Relaxed point defects in Bi2O2S (Pnnm)

Each is one defect in a periodic cell, named by the atoms that it adds and removes. Nearby atoms may have rearranged, and its site needn't be the most stable one. Unless it was free, the lattice is the bulk crystal's, which may come from another functional.

W in place of one Bi atom (Bi31O32S16W, charge +1), relaxed in HSE06:
80
Lattice="-7.8404 0 7.6979 -7.8404 0 -7.6979 0 -11.9647 0" pbc="T T T"
S -6.323 -6.295 -6.041
O -7.435 -9.059 -5.888
O -8.199 -3.041 -5.775
Bi -6.34 -1.851 -5.792
Bi -9.136 -10.363 -5.647
S -11.716 -11.912 -3.856
S -7.862 -11.885 -3.925
O -9.432 -9.021 -3.859
Bi -11.207 -7.769 -3.874
Bi -7.258 -7.702 -3.875
O -5.487 -8.974 -3.818
Bi -8.315 -4.24 -3.809
O -10.16 -2.974 -3.827
O -6.239 -3 -3.841
Bi -4.267 -4.266 -3.724
S -5.972 -5.98 -2.034
S -2.345 -5.639 -2.023
Bi -13.179 -10.268 -1.949
Bi -9.3 -10.259 -1.891
Bi -5.312 -10.219 -1.88
O -11.4 -8.992 -1.908
S -9.968 -5.882 -1.92
O -8.191 -2.981 -1.903
O -4.285 -2.967 -1.925
Bi -6.307 -1.778 -1.872
Bi -10.286 -1.732 -1.9
O -7.479 -9.055 -1.848
O -3.503 -8.94 -1.789
O -12.104 -2.985 -1.844
Bi -2.354 -1.748 -1.831
O -13.359 -8.913 -0.003
O -9.468 -8.943 0.007
O -5.509 -8.881 0.006
W -15.076 -7.863 0.01
Bi -7.414 -7.783 0.002
O -1.188 -7.848 -0.014
Bi -11.326 -7.746 0.01
Bi -3.507 -7.604 0.008
Bi -0.432 -4.448 -0.012
Bi -8.316 -4.281 0.005
Bi -12.116 -4.245 0.007
Bi -4.296 -4.247 0.002
O -14.092 -3.13 0.009
O -10.151 -3.034 0.013
O -6.215 -2.998 0.01
O -2.357 -3.035 0.008
S -4.088 -0.168 -0.005
S -0.185 -0.207 -0.006
S -7.95 -0.069 0.011
S -11.831 -0.035 0.011
O -3.494 -8.943 1.795
Bi -9.287 -10.261 1.907
Bi -5.313 -10.213 1.885
O -7.469 -9.051 1.868
O -11.406 -8.992 1.923
S -9.974 -5.867 1.939
O -12.108 -2.98 1.865
O -8.191 -2.976 1.916
O -4.282 -2.971 1.939
Bi -6.305 -1.779 1.913
Bi -2.36 -1.753 1.888
Bi -10.287 -1.728 1.92
Bi -13.161 -10.29 1.957
S -5.992 -5.943 2.049
S -2.352 -5.643 2.047
Bi -4.285 -4.286 3.726
O -5.48 -8.968 3.822
Bi -8.32 -4.24 3.807
O -10.163 -2.969 3.843
S -11.693 -11.859 3.861
S -7.834 -11.848 3.93
O -9.426 -8.996 3.868
Bi -11.223 -7.769 3.893
Bi -7.265 -7.7 3.886
O -6.245 -3.005 3.861
Bi -9.135 -10.344 5.655
O -8.198 -3.038 5.795
Bi -6.328 -1.847 5.821
O -7.414 -9.062 5.877
S -6.331 -6.287 6.07

Si in place of one Bi atom (Bi31O32S16Si, charge +3), loosely relaxed in HSE06:
80
Lattice="-7.8404 0 7.6979 -7.8404 0 -7.6979 0 -11.9647 0" pbc="T T T"
O -7.447 -9.116 -6.031
Bi -6.379 -1.757 -5.808
O -8.185 -2.992 -5.717
Bi -9.306 -10.279 -5.633
S -11.636 -11.946 -3.887
S -7.845 -11.896 -3.861
O -9.382 -8.936 -3.852
S -3.838 -11.91 -3.76
O -5.554 -8.895 -3.85
Bi -11.272 -7.767 -3.792
Bi -8.286 -4.15 -3.783
Bi -4.232 -4.147 -3.76
O -10.148 -2.965 -3.828
O -6.213 -3.006 -3.836
Bi -7.338 -7.665 -3.617
Bi -13.162 -10.325 -1.974
S -5.983 -6.005 -1.966
Bi -9.274 -10.223 -1.862
O -11.399 -9.03 -1.941
O -3.511 -9 -1.882
O -7.501 -8.906 -1.889
S -9.807 -6.03 -1.872
S -2.212 -5.73 -1.882
O -12.047 -2.931 -1.904
O -8.16 -2.939 -1.908
O -4.278 -2.937 -1.93
Bi -6.317 -1.712 -1.928
Bi -2.385 -1.656 -1.868
Bi -10.301 -1.593 -1.925
Bi -5.322 -10.234 -1.825
S -13.806 -6.103 -1.735
S -3.949 -11.917 -0.01
S -7.781 -11.821 0.024
O -13.593 -9.315 -0.019
O -9.423 -8.905 0.023
O -5.511 -8.881 0.035
O -1.317 -8.85 -0.002
Si -15.227 -8.74 -0.015
Bi -3.223 -7.686 0.029
Bi -11.162 -7.635 0.021
Bi -0.687 -4.37 -0.011
Bi -8.268 -4.161 0.016
Bi -4.341 -4.176 0.025
Bi -12.072 -4.093 -0.031
O -14.01 -3.027 0.024
O -10.129 -2.955 0.024
O -2.44 -2.952 0.013
O -6.225 -2.922 0.023
S -0.19 -0.25 0.003
S -11.756 -0.053 -0.014
Bi -7.32 -7.637 0.073
S -14.576 -6.615 0.112
Bi -9.252 -10.244 1.915
Bi -5.364 -10.179 1.872
O -11.456 -8.961 1.949
O -3.501 -8.978 1.936
S -9.955 -5.987 1.883
S -2.218 -5.718 1.888
O -12.075 -2.947 1.939
Bi -2.349 -1.685 1.929
Bi -13.206 -10.268 2.005
O -7.476 -8.952 1.959
O -8.172 -2.911 1.952
O -4.271 -2.929 1.965
Bi -10.291 -1.651 1.964
Bi -6.326 -1.686 1.97
S -6.035 -5.972 2.105
Bi -7.306 -7.696 3.83
Bi -8.236 -4.154 3.843
Bi -4.288 -4.141 3.792
S -7.843 -11.887 3.867
O -9.434 -8.968 3.888
O -5.516 -8.927 3.867
Bi -11.269 -7.773 3.865
O -10.165 -2.965 3.856
O -6.219 -2.989 3.869
Bi -9.334 -10.301 5.672
O -8.208 -2.946 5.73
Bi -6.413 -1.73 5.899
O -7.464 -9.118 6.005

Si in place of one Bi atom (Bi31O32S16Si, charge +2, atomic moments summing to 0.7 μB), relaxed in HSE06:
80
Lattice="-7.8404 0 7.6979 -7.8404 0 -7.6979 0 -11.9647 0" pbc="T T T"
O -7.443 -9.277 -5.99
O -8.179 -3.048 -5.754
Bi -6.384 -1.797 -5.823
Bi -9.372 -10.301 -5.628
O -9.414 -8.962 -3.866
O -5.535 -8.924 -3.87
O -6.206 -3.017 -3.851
S -11.674 -0.006 -3.86
S -7.899 -0.004 -3.855
Bi -11.279 -7.756 -3.756
Bi -8.309 -4.209 -3.769
Bi -4.227 -4.148 -3.785
O -10.124 -2.974 -3.844
Bi -7.312 -7.709 -3.684
S -5.984 -6.036 -2.057
Bi -6.324 -1.732 -1.963
Bi -10.314 -1.593 -2
Bi -13.188 -10.289 -1.927
O -11.414 -9.012 -1.924
O -3.511 -8.991 -1.861
O -7.519 -8.914 -1.913
S -9.853 -5.955 -1.905
S -2.199 -5.768 -1.917
O -8.149 -2.97 -1.915
O -12.051 -2.944 -1.928
O -4.272 -2.943 -1.943
Bi -2.381 -1.661 -1.862
Bi -5.285 -10.265 -1.802
Bi -9.272 -10.235 -1.847
Bi -12.081 -4.144 -0.084
S -3.962 -11.91 -0.007
S -7.781 -11.795 0.018
O -13.547 -9.247 0.044
O -9.432 -8.897 0.023
O -5.542 -8.895 0.034
Bi -7.353 -7.657 0.037
Bi -0.61 -4.45 -0.023
Bi -8.283 -4.17 0.016
Bi -4.307 -4.167 0.025
O -14.019 -3.05 -0.001
O -10.136 -2.97 0.012
O -2.42 -2.973 -0.003
O -6.225 -2.926 0.013
S -0.199 -0.282 -0.023
S -11.787 -0.07 -0.041
O -1.321 -8.779 0.118
Si -15.209 -8.667 0.097
Bi -11.218 -7.666 0.084
Bi -3.227 -7.665 0.074
S -14.554 -6.609 0.486
S -2.25 -5.691 1.848
Bi -5.42 -10.144 1.89
O -11.431 -8.966 1.946
O -3.539 -8.967 1.941
O -7.472 -8.914 1.949
S -9.979 -5.982 1.875
O -12.085 -2.962 1.909
O -8.172 -2.888 1.929
O -4.28 -2.926 1.924
Bi -10.298 -1.679 1.915
Bi -6.271 -1.707 1.92
Bi -2.318 -1.75 1.924
Bi -13.177 -10.304 2.016
Bi -9.234 -10.215 1.966
S -6.041 -5.967 2.049
Bi -4.363 -4.204 3.825
Bi -8.226 -4.133 3.839
O -10.164 -2.952 3.835
O -6.221 -2.972 3.83
S -7.79 -11.778 3.912
O -9.427 -8.952 3.91
O -5.524 -8.894 3.883
Bi -11.259 -7.766 3.913
Bi -7.243 -7.575 3.858
S -11.647 -11.898 3.952
Bi -9.274 -10.265 5.697
S -5.907 -5.897 5.689
O -8.204 -2.933 5.699
Bi -6.409 -1.721 5.893
O -7.458 -9.046 6.117

Si in place of one Bi atom (Bi31O32S16Si, charge +1), relaxed in HSE06:
80
Lattice="-7.8404 0 7.6979 -7.8404 0 -7.6979 0 -11.9647 0" pbc="T T T"
O -7.442 -9.431 -5.968
O -8.153 -3.113 -5.81
Bi -6.37 -1.839 -5.847
Bi -9.428 -10.335 -5.642
O -9.47 -9.011 -3.891
O -5.517 -8.955 -3.894
O -6.207 -3.023 -3.86
O -10.068 -2.945 -3.874
Bi -11.295 -7.783 -3.751
Bi -7.295 -7.751 -3.806
Bi -8.314 -4.254 -3.753
Bi -4.227 -4.155 -3.784
S -11.718 -0.018 -3.84
S -7.933 -0.03 -3.837
S -6.009 -6.044 -2.187
Bi -10.317 -1.619 -2.068
S -2.191 -5.805 -1.953
O -12.052 -2.976 -1.951
O -4.263 -2.935 -1.952
Bi -6.334 -1.749 -1.972
Bi -13.233 -10.223 -1.883
O -11.447 -8.977 -1.902
O -3.513 -8.978 -1.855
O -7.531 -8.948 -1.933
S -9.937 -5.873 -1.929
O -8.141 -3 -1.921
Bi -2.327 -1.696 -1.864
Bi -9.252 -10.27 -1.847
Bi -5.271 -10.274 -1.802
Bi -12.085 -4.193 -0.117
S -0.18 -0.299 -0.06
S -11.832 -0.086 -0.052
S -3.962 -11.869 0.008
S -7.79 -11.79 0.001
O -9.447 -8.897 0.021
O -5.574 -8.913 0.016
Bi -7.396 -7.696 -0.034
Bi -0.481 -4.554 0.029
Bi -8.283 -4.177 0.029
Bi -4.257 -4.171 0.019
O -14.018 -3.066 -0.019
O -10.148 -3.001 0.008
O -2.359 -3.019 -0.03
O -6.238 -2.933 -0.004
O -13.496 -9.141 0.122
Bi -11.278 -7.708 0.134
Bi -3.23 -7.633 0.099
Si -15.185 -8.585 0.242
O -1.324 -8.684 0.259
S -14.557 -6.623 1.044
S -2.286 -5.652 1.803
O -4.273 -2.879 1.829
Bi -5.458 -10.14 1.874
O -3.586 -8.964 1.935
O -7.485 -8.875 1.924
S -9.975 -5.973 1.871
O -12.098 -2.976 1.896
O -8.174 -2.877 1.906
Bi -2.301 -1.799 1.895
Bi -10.3 -1.702 1.873
Bi -6.228 -1.718 1.872
Bi -13.136 -10.355 2.032
Bi -9.248 -10.18 2.002
O -11.378 -9.008 1.953
S -6.029 -5.95 1.959
Bi -7.229 -7.485 3.797
Bi -8.213 -4.124 3.835
O -6.221 -2.951 3.772
O -10.159 -2.939 3.824
S -11.598 -11.872 3.942
O -9.407 -8.921 3.932
O -5.551 -8.861 3.895
Bi -4.464 -4.298 3.869
S -7.743 -11.681 3.984
Bi -11.251 -7.733 3.962
S -5.954 -5.735 5.539
Bi -9.218 -10.216 5.735
O -8.189 -2.913 5.665
Bi -6.394 -1.707 5.881
O -7.451 -8.943 6.256

Si in place of one Bi atom (Bi31O32S16Si, charge -1), loosely relaxed in HSE06:
80
Lattice="-7.8404 0 7.6979 -7.8404 0 -7.6979 0 -11.9647 0" pbc="T T T"
O -7.641 -9.114 -6.054
Bi -6.356 -1.698 -5.85
Bi -9.459 -10.291 -5.653
S -5.885 -5.894 -5.698
O -8.146 -2.866 -5.644
O -9.518 -8.964 -3.873
O -5.618 -8.925 -3.906
Bi -8.194 -4.151 -3.901
Bi -4.307 -4.204 -3.871
S -11.735 -11.866 -3.833
S -7.872 -11.843 -3.83
Bi -11.306 -7.693 -3.837
Bi -7.316 -7.597 -3.772
O -10.103 -2.971 -3.844
O -6.16 -2.984 -3.822
S -5.955 -6.054 -2.024
S -2.136 -5.934 -1.958
Bi -10.226 -1.66 -1.972
Bi -13.254 -10.213 -1.938
Bi -9.343 -10.197 -1.912
Bi -5.464 -10.233 -1.898
O -11.482 -8.959 -1.884
O -3.63 -8.988 -1.927
O -7.554 -8.906 -1.923
S -9.853 -6.014 -1.893
O -4.23 -2.979 -1.924
O -12.014 -2.935 -1.947
O -8.121 -2.936 -1.928
Bi -6.227 -1.748 -1.905
Bi -2.247 -1.779 -1.84
S -11.76 -11.914 -0.006
S -4.041 -11.857 -0.012
S -7.813 -11.831 -0.007
O -13.719 -8.971 -0.005
O -1.575 -8.974 -0.004
O -9.491 -8.869 -0.004
O -5.597 -8.925 -0.004
Si -15.436 -8.574 -0.004
Bi -7.424 -7.662 0.006
Bi -3.435 -7.74 0.006
Bi -11.28 -7.595 0.007
Bi -15.646 -5.851 0.005
Bi -8.264 -4.159 -0.003
Bi -4.155 -4.171 -0.002
Bi -12.13 -4.127 -0.003
O -6.167 -2.978 0.005
O -13.887 -2.879 0.007
O -10.094 -2.929 0.003
O -2.389 -2.926 0.008
S -0.162 -0.252 -0.003
Bi -13.264 -10.2 1.915
Bi -9.348 -10.195 1.895
Bi -5.466 -10.236 1.876
O -11.483 -8.954 1.876
O -3.631 -8.99 1.921
O -7.554 -8.911 1.923
S -9.855 -6.016 1.882
S -2.13 -5.943 1.944
O -4.23 -2.979 1.927
O -12.017 -2.933 1.946
O -8.123 -2.933 1.93
Bi -2.247 -1.78 1.864
Bi -6.228 -1.75 1.931
S -5.958 -6.057 2.026
Bi -10.227 -1.659 1.998
S -11.736 -11.872 3.831
S -7.87 -11.847 3.823
Bi -11.307 -7.687 3.849
Bi -7.312 -7.602 3.784
O -10.108 -2.971 3.848
O -6.16 -2.988 3.827
O -9.522 -8.963 3.86
O -5.613 -8.929 3.891
Bi -8.195 -4.152 3.901
Bi -4.31 -4.208 3.871
Bi -9.458 -10.287 5.639
O -8.148 -2.864 5.642
S -5.89 -5.883 5.684
Bi -6.362 -1.698 5.875
O -7.642 -9.102 6.042

Si in place of one Bi atom (Bi31O32S16Si, atomic moments summing to 0.7 μB), relaxed in HSE06:
80
Lattice="-7.8404 0 7.6979 -7.8404 0 -7.6979 0 -11.9647 0" pbc="T T T"
O -7.464 -9.427 -5.954
Bi -6.343 -1.825 -5.851
O -8.138 -3.103 -5.815
Bi -9.454 -10.328 -5.641
O -9.492 -9.012 -3.884
O -5.537 -8.947 -3.894
O -10.053 -2.951 -3.872
O -6.193 -3.025 -3.871
Bi -11.323 -7.778 -3.751
Bi -7.325 -7.742 -3.803
Bi -8.282 -4.243 -3.766
Bi -4.209 -4.152 -3.799
S -11.73 -0.047 -3.843
S -7.955 -0.034 -3.845
S -5.996 -6.056 -2.166
Bi -10.291 -1.606 -2.07
O -12.032 -2.977 -1.951
O -4.248 -2.939 -1.956
Bi -6.298 -1.747 -1.967
Bi -13.261 -10.23 -1.868
O -11.466 -8.982 -1.895
O -7.545 -8.957 -1.938
S -9.899 -5.919 -1.916
S -2.173 -5.823 -1.946
O -8.122 -3 -1.924
Bi -2.305 -1.676 -1.871
Bi -9.285 -10.268 -1.843
Bi -5.304 -10.269 -1.797
O -3.527 -8.973 -1.843
Bi -12.058 -4.189 -0.116
S -0.158 -0.281 -0.065
S -3.973 -11.893 -0.01
S -7.801 -11.799 0.001
O -9.462 -8.891 0.022
O -5.592 -8.92 0.017
Bi -7.415 -7.691 -0.043
Bi -0.478 -4.544 0.014
Bi -8.257 -4.166 0.02
Bi -4.238 -4.172 0.013
O -13.997 -3.065 -0.02
O -10.128 -2.999 0.007
O -2.337 -3.006 -0.041
O -6.217 -2.935 -0.007
S -11.827 -0.069 -0.048
O -13.517 -9.146 0.124
Bi -11.292 -7.688 0.126
Bi -3.26 -7.617 0.105
Si -15.206 -8.589 0.248
O -1.336 -8.673 0.267
S -14.573 -6.626 1.04
S -2.269 -5.658 1.803
O -4.252 -2.889 1.835
Bi -5.501 -10.128 1.89
O -3.605 -8.964 1.937
O -7.5 -8.876 1.925
S -9.971 -5.992 1.874
O -12.08 -2.969 1.893
O -8.156 -2.874 1.903
Bi -2.277 -1.797 1.9
Bi -10.262 -1.702 1.878
Bi -6.196 -1.706 1.882
Bi -13.156 -10.359 2.036
Bi -9.278 -10.178 1.997
O -11.396 -9.004 1.951
S -5.99 -5.987 1.964
Bi -7.256 -7.473 3.807
Bi -8.195 -4.116 3.832
O -6.199 -2.96 3.767
O -10.147 -2.944 3.818
S -11.614 -11.871 3.941
O -9.426 -8.92 3.93
O -5.57 -8.865 3.908
Bi -4.427 -4.301 3.86
S -7.786 -11.704 3.972
Bi -11.285 -7.739 3.957
S -5.948 -5.737 5.541
Bi -9.252 -10.211 5.729
O -8.171 -2.906 5.667
Bi -6.357 -1.708 5.88
O -7.472 -8.942 6.257

Cl in place of one O atom (Bi32ClO31S16, charge +1), loosely relaxed in r2SCAN:
80
Lattice="-7.8404 0 7.6979 -7.8404 0 -7.6979 0 -11.9647 0" pbc="T T T"
Bi -9.417 -10.189 -5.811
O -7.549 -8.998 -5.776
O -8.208 -2.905 -5.709
Bi -6.434 -1.552 -5.559
O -9.534 -8.967 -3.855
O -5.578 -8.977 -3.85
Bi -7.399 -7.703 -3.871
Bi -8.227 -4.212 -3.864
Bi -4.268 -4.229 -3.942
O -6.161 -2.996 -3.864
S -7.879 -0.06 -3.857
S -4.011 -0.094 -3.886
Bi -11.42 -7.751 -3.819
O -10.104 -2.996 -3.845
S -13.645 -6.173 -1.955
O -4.228 -2.995 -1.952
Bi -10.218 -1.693 -1.953
Bi -13.311 -10.255 -1.907
Bi -9.396 -10.207 -1.897
Bi -5.509 -10.243 -1.893
O -11.461 -9.008 -1.927
O -7.542 -8.986 -1.924
O -3.652 -8.985 -1.917
S -5.922 -6.014 -1.878
S -9.84 -5.902 -1.866
S -2.032 -5.909 -1.92
O -11.919 -3.051 -1.896
O -8.085 -2.968 -1.947
Bi -6.228 -1.721 -1.919
Bi -2.39 -1.719 -1.945
S -15.652 -11.925 0.001
S -7.744 -11.883 0.006
S -3.939 -11.907 0
S -11.67 -11.847 0.003
O -13.408 -8.981 -0.001
O -9.525 -8.974 0
O -5.592 -8.956 -0.002
O -1.694 -8.936 -0.003
Bi -15.19 -7.675 0.013
Bi -11.399 -7.75 0.013
Bi -7.41 -7.663 0.01
Bi -3.558 -7.72 0.012
Bi -11.63 -4.423 -0.029
Bi -0.753 -4.447 -0.019
Bi -4.352 -4.28 -0.019
Bi -8.111 -4.233 -0.021
Cl -13.994 -3.214 0.005
O -9.971 -2.973 -0.005
O -6.151 -2.976 -0.003
O -2.343 -2.98 -0.003
Bi -13.306 -10.26 1.896
Bi -9.392 -10.212 1.882
Bi -5.508 -10.247 1.877
O -11.461 -9.009 1.937
O -7.539 -8.989 1.936
O -3.652 -8.983 1.923
S -5.909 -6.021 1.885
S -9.844 -5.906 1.871
S -2.015 -5.918 1.912
O -11.919 -3.048 1.877
O -8.089 -2.971 1.931
O -4.229 -2.996 1.937
Bi -10.217 -1.695 1.949
Bi -6.237 -1.719 1.92
Bi -2.396 -1.719 1.945
S -13.654 -6.176 1.962
O -5.576 -8.977 3.85
Bi -11.417 -7.749 3.837
Bi -8.23 -4.216 3.831
O -10.105 -2.996 3.841
O -9.531 -8.963 3.855
Bi -7.397 -7.704 3.885
Bi -4.272 -4.229 3.903
O -6.162 -3 3.858
S -7.879 -0.074 3.857
S -4.011 -0.1 3.886
Bi -6.437 -1.558 5.56
O -8.211 -2.911 5.696
Bi -9.418 -10.185 5.797
O -7.545 -8.999 5.783

Cl in place of one O atom (Bi32ClO31S16, charge +1), relaxed in HSE06:
80
Lattice="-7.8404 0 7.6979 -7.8404 0 -7.6979 0 -11.9647 0" pbc="T T T"
Bi -9.375 -10.174 -5.808
O -7.521 -9.002 -5.774
O -8.238 -2.896 -5.697
Bi -6.507 -1.545 -5.563
O -9.516 -8.971 -3.855
O -5.543 -8.984 -3.852
Bi -7.34 -7.707 -3.88
Bi -8.268 -4.194 -3.859
Bi -4.302 -4.211 -3.948
O -10.136 -2.992 -3.85
O -6.186 -3.001 -3.871
S -4.036 -0.12 -3.89
Bi -11.382 -7.763 -3.814
S -7.912 -0.077 -3.849
S -13.618 -6.217 -1.954
O -8.109 -2.966 -1.954
O -4.258 -2.993 -1.95
Bi -10.266 -1.684 -1.963
Bi -13.256 -10.261 -1.907
Bi -9.34 -10.195 -1.893
Bi -5.472 -10.236 -1.886
O -11.433 -9.012 -1.929
O -7.506 -8.992 -1.924
O -3.626 -8.984 -1.916
S -5.925 -6.028 -1.869
S -9.856 -5.886 -1.858
S -2.069 -5.877 -1.911
O -11.922 -3.064 -1.896
Bi -6.271 -1.724 -1.929
Bi -2.434 -1.723 -1.944
S -15.659 -11.937 0
S -7.715 -11.858 0.01
S -3.938 -11.905 0.001
S -11.646 -11.828 0.005
O -13.374 -8.991 -0.001
O -9.503 -8.975 0
O -5.56 -8.951 -0.002
O -1.672 -8.935 -0.004
Bi -11.345 -7.753 0.014
Bi -15.121 -7.679 0.012
Bi -3.518 -7.725 0.011
Bi -7.351 -7.649 0.01
Bi -0.806 -4.462 -0.019
Bi -11.65 -4.412 -0.032
Bi -4.406 -4.268 -0.019
Bi -8.154 -4.223 -0.022
Cl -14.015 -3.223 0.004
O -9.991 -2.964 -0.006
O -6.183 -2.961 -0.003
O -2.369 -2.982 -0.003
Bi -13.25 -10.268 1.898
Bi -9.333 -10.202 1.875
Bi -5.469 -10.24 1.866
O -11.432 -9.015 1.94
O -7.501 -8.996 1.938
O -3.626 -8.981 1.922
S -5.909 -6.037 1.88
S -9.861 -5.89 1.868
S -2.048 -5.886 1.901
O -11.926 -3.058 1.877
O -8.113 -2.968 1.937
O -4.257 -2.994 1.936
Bi -6.281 -1.722 1.929
Bi -2.438 -1.721 1.943
S -13.628 -6.221 1.965
Bi -10.266 -1.687 1.955
Bi -11.377 -7.764 3.831
Bi -8.273 -4.199 3.824
O -10.139 -2.993 3.845
S -7.916 -0.093 3.848
O -9.51 -8.967 3.856
O -5.539 -8.985 3.852
Bi -7.337 -7.709 3.894
Bi -4.309 -4.21 3.905
O -6.188 -3.004 3.867
S -4.032 -0.126 3.89
Bi -6.514 -1.551 5.567
O -8.244 -2.903 5.684
Bi -9.377 -10.171 5.796
O -7.515 -9.006 5.781

Cl in place of one O atom (Bi32ClO31S16, atomic moments summing to 0.7 μB), loosely relaxed in HSE06:
80
Lattice="-7.8404 0 7.6979 -7.8404 0 -7.6979 0 -11.9647 0" pbc="T T T"
Bi -9.395 -10.174 -5.802
O -7.527 -9.002 -5.776
O -8.227 -2.896 -5.698
Bi -6.485 -1.534 -5.553
O -9.518 -8.958 -3.853
Bi -7.366 -7.712 -3.869
Bi -8.248 -4.197 -3.854
Bi -4.289 -4.227 -3.949
O -10.121 -2.996 -3.856
O -6.177 -3.003 -3.87
S -7.9 -0.064 -3.855
S -4.036 -0.118 -3.892
O -5.551 -8.978 -3.848
Bi -11.402 -7.75 -3.815
S -13.626 -6.206 -1.958
O -8.101 -2.965 -1.95
Bi -10.249 -1.698 -1.962
Bi -13.273 -10.257 -1.907
Bi -9.364 -10.197 -1.89
Bi -5.487 -10.241 -1.885
O -11.437 -9.008 -1.933
O -7.518 -8.992 -1.925
O -3.635 -8.985 -1.918
S -5.919 -6.033 -1.867
S -9.834 -5.894 -1.873
S -2.042 -5.888 -1.9
O -11.911 -3.072 -1.897
O -4.25 -2.995 -1.949
Bi -6.249 -1.731 -1.93
Bi -2.412 -1.722 -1.944
S -15.649 -11.937 0.001
S -7.727 -11.858 0.015
S -3.947 -11.906 0.002
S -11.643 -11.821 0.005
O -13.375 -8.984 0.001
O -9.506 -8.974 0.001
O -5.568 -8.951 0.001
O -1.677 -8.93 -0.001
Bi -15.152 -7.685 0.008
Bi -11.37 -7.747 0.014
Bi -7.375 -7.652 0.01
Bi -3.541 -7.722 0.009
Bi -0.785 -4.469 -0.015
Bi -11.65 -4.424 -0.03
Bi -4.385 -4.276 -0.013
Bi -8.133 -4.236 -0.019
Cl -13.996 -3.199 0.003
O -9.981 -2.98 -0.009
O -6.173 -2.968 -0.005
O -2.367 -2.99 -0.006
Bi -13.27 -10.259 1.9
Bi -9.357 -10.206 1.871
Bi -5.485 -10.245 1.869
O -11.436 -9.007 1.939
O -7.515 -8.996 1.933
O -3.633 -8.98 1.921
S -5.904 -6.041 1.876
S -9.842 -5.9 1.878
S -2.029 -5.889 1.885
O -11.91 -3.069 1.884
O -8.109 -2.967 1.941
O -4.246 -2.994 1.941
Bi -6.258 -1.728 1.924
Bi -2.414 -1.72 1.94
S -13.634 -6.215 1.965
Bi -10.246 -1.706 1.956
Bi -11.395 -7.753 3.833
Bi -8.252 -4.203 3.831
O -9.514 -8.959 3.862
O -5.549 -8.979 3.852
Bi -7.368 -7.716 3.883
Bi -4.293 -4.224 3.915
O -10.125 -3 3.851
O -6.18 -3.007 3.86
S -7.903 -0.082 3.854
S -4.029 -0.12 3.894
Bi -6.491 -1.542 5.553
O -8.229 -2.9 5.692
Bi -9.397 -10.174 5.795
O -7.522 -9.009 5.777

Mn in place of one Bi atom (Bi31MnO32S16, charge +4, atomic moments summing to 3.6 μB), loosely relaxed in r2SCAN:
80
Lattice="-7.8404 0 7.6979 -7.8404 0 -7.6979 0 -11.9647 0" pbc="T T T"
S -7.6 -6.526 -6.379
Bi -9.309 -10.124 -5.816
O -8.193 -3.02 -5.792
Bi -6.378 -1.718 -5.826
O -7.454 -9.149 -5.389
O -10.138 -3.04 -3.881
S -3.998 -11.914 -3.793
O -9.553 -8.934 -3.804
Bi -11.441 -7.786 -3.784
Bi -8.199 -4.134 -3.812
Bi -4.243 -4.124 -3.795
O -6.238 -3.004 -3.835
S -8.03 -0.155 -3.83
O -5.484 -8.946 -3.72
Bi -7.477 -7.847 -3.619
O -4.26 -2.879 -1.951
Bi -10.248 -1.664 -1.972
Bi -13.267 -10.322 -1.938
Bi -9.449 -10.289 -1.863
Bi -5.365 -10.291 -1.874
O -11.531 -8.98 -1.914
S -2.094 -5.726 -1.934
O -8.179 -2.99 -1.944
O -12.108 -2.946 -1.945
Bi -6.403 -1.632 -1.944
Bi -2.405 -1.574 -1.921
O -7.58 -9.097 -1.837
O -3.564 -8.955 -1.758
S -9.838 -5.982 -1.843
S -5.714 -6.117 -1.746
Mn -15.176 -8.017 -0.482
Bi -0.453 -4.151 -0.221
S -11.821 -11.955 -0.068
Bi -4.376 -4.114 -0.078
O -14.088 -3.039 -0.051
S -3.959 -11.946 0.021
O -9.577 -8.956 0.017
O -13.666 -8.906 0.003
O -5.605 -8.894 0.026
O -1.159 -8.785 0.005
Bi -7.541 -7.733 0.05
Bi -11.379 -7.65 0.011
Bi -3.84 -7.571 -0.044
Bi -12.115 -4.153 -0.03
Bi -8.316 -4.244 -0.002
O -10.145 -2.973 -0.023
O -6.236 -2.95 -0.005
O -2.312 -2.916 -0.005
S -7.987 -0.071 -0.006
S -0.122 -0.13 0.039
Bi -5.385 -10.238 1.918
O -7.582 -9.025 1.923
O -11.52 -8.902 1.946
O -3.58 -8.934 1.87
S -5.81 -6.079 1.946
S -9.909 -5.924 1.903
O -12.093 -2.941 1.888
O -8.216 -2.921 1.909
Bi -10.24 -1.662 1.87
Bi -6.352 -1.685 1.9
Bi -2.316 -1.672 1.905
Bi -13.337 -10.169 2.003
Bi -9.448 -10.21 1.975
S -13.609 -6.048 1.967
O -4.245 -2.921 1.955
O -5.544 -8.947 3.816
Bi -7.383 -7.676 3.757
Bi -8.346 -4.197 3.786
Bi -4.362 -4.119 3.801
O -6.239 -2.982 3.838
O -10.161 -2.918 3.828
S -7.946 -11.942 3.899
S -4.016 -11.921 3.893
O -9.548 -8.951 3.891
Bi -11.355 -7.704 3.91
O -7.5 -9 5.654
O -8.182 -2.892 5.687
Bi -6.328 -1.658 5.731
Bi -9.358 -10.177 5.808
S -6.191 -6.321 6.062
